Relaxed structures: Pnma NiGe(001) on P63/mmc Tl(10-10)

1 cell of NiGe(001) on 1 of Tl(10-10), with [010] along [1-210]; the film is strained by +4.1% and +2.1% in the plane and −3.8% along its normal. The learned potential PET-MAD placed the film on the substrate, for up to three pairs of terminations. DFT then relaxed up to 6 Å on each side of the interface, with the rest of the substrate held and the rest of the film rigid, and the same atoms of each slab alone.

The interface (8 Ge, 8 Ni and 8 Tl atoms), relaxed in r2SCAN+rVV10:
24
Lattice="3.4989 0 0 0 5.5329 0 0 0 35.84" pbc="T T F"
Tl 1.737 4.152 7.076
Tl 3.477 1.386 8.017
Tl 3.49 4.151 10.09
Tl 1.736 1.386 11.044
Tl 1.908 4.119 13.081
Tl 0.041 1.318 14.165
Tl 0.504 3.983 16.09
Tl 2.222 1.21 17.394
Ge 0.465 4.404 18.949
Ni 2.214 2.852 19.525
Ni 2.218 0.007 20.109
Ge 0.467 1.671 20.61
Ge 2.217 3.829 21.712
Ni 0.468 5.494 22.221
Ni 0.468 2.706 22.892
Ge 2.217 1.034 23.443
Ge 0.469 4.441 24.466
Ni 2.218 2.771 25.018
Ni 2.218 5.496 25.698
Ge 0.468 1.617 26.143
Ge 2.218 3.8 27.344
Ni 0.469 5.436 27.753
Ni 0.468 2.557 28.326
Ge 2.22 1.046 28.782

The slab of P63/mmc Tl(10-10) alone (8 Tl atoms), relaxed in r2SCAN+rVV10:
8
Lattice="3.4989 0 0 0 5.5329 0 0 0 23.04" pbc="T T F"
Tl 1.737 4.152 6.55
Tl 3.477 1.386 7.492
Tl 3.49 4.151 9.565
Tl 1.736 1.386 10.519
Tl 2.122 4.15 12.608
Tl 0.362 1.383 13.593
Tl 0.467 4.148 15.668
Tl 2.212 1.381 16.561

The strained slab of Pnma NiGe(001) alone (8 Ge and 8 Ni atoms), relaxed in r2SCAN+rVV10:
16
Lattice="3.4989 0 0 0 5.5329 0 0 0 23.04" pbc="T T F"
Ge 0.471 4.467 6.639
Ni 2.221 2.93 7.187
Ni 2.221 0.004 7.742
Ge 0.471 1.656 8.109
Ge 2.221 3.837 9.341
Ni 0.471 5.497 9.787
Ni 0.471 2.676 10.457
Ge 2.221 1.01 11.007
Ge 0.471 4.415 12.035
Ni 2.221 2.744 12.587
Ni 2.22 5.469 13.267
Ge 0.47 1.59 13.712
Ge 2.22 3.773 14.913
Ni 0.471 5.409 15.322
Ni 0.471 2.53 15.896
Ge 2.222 1.02 16.351
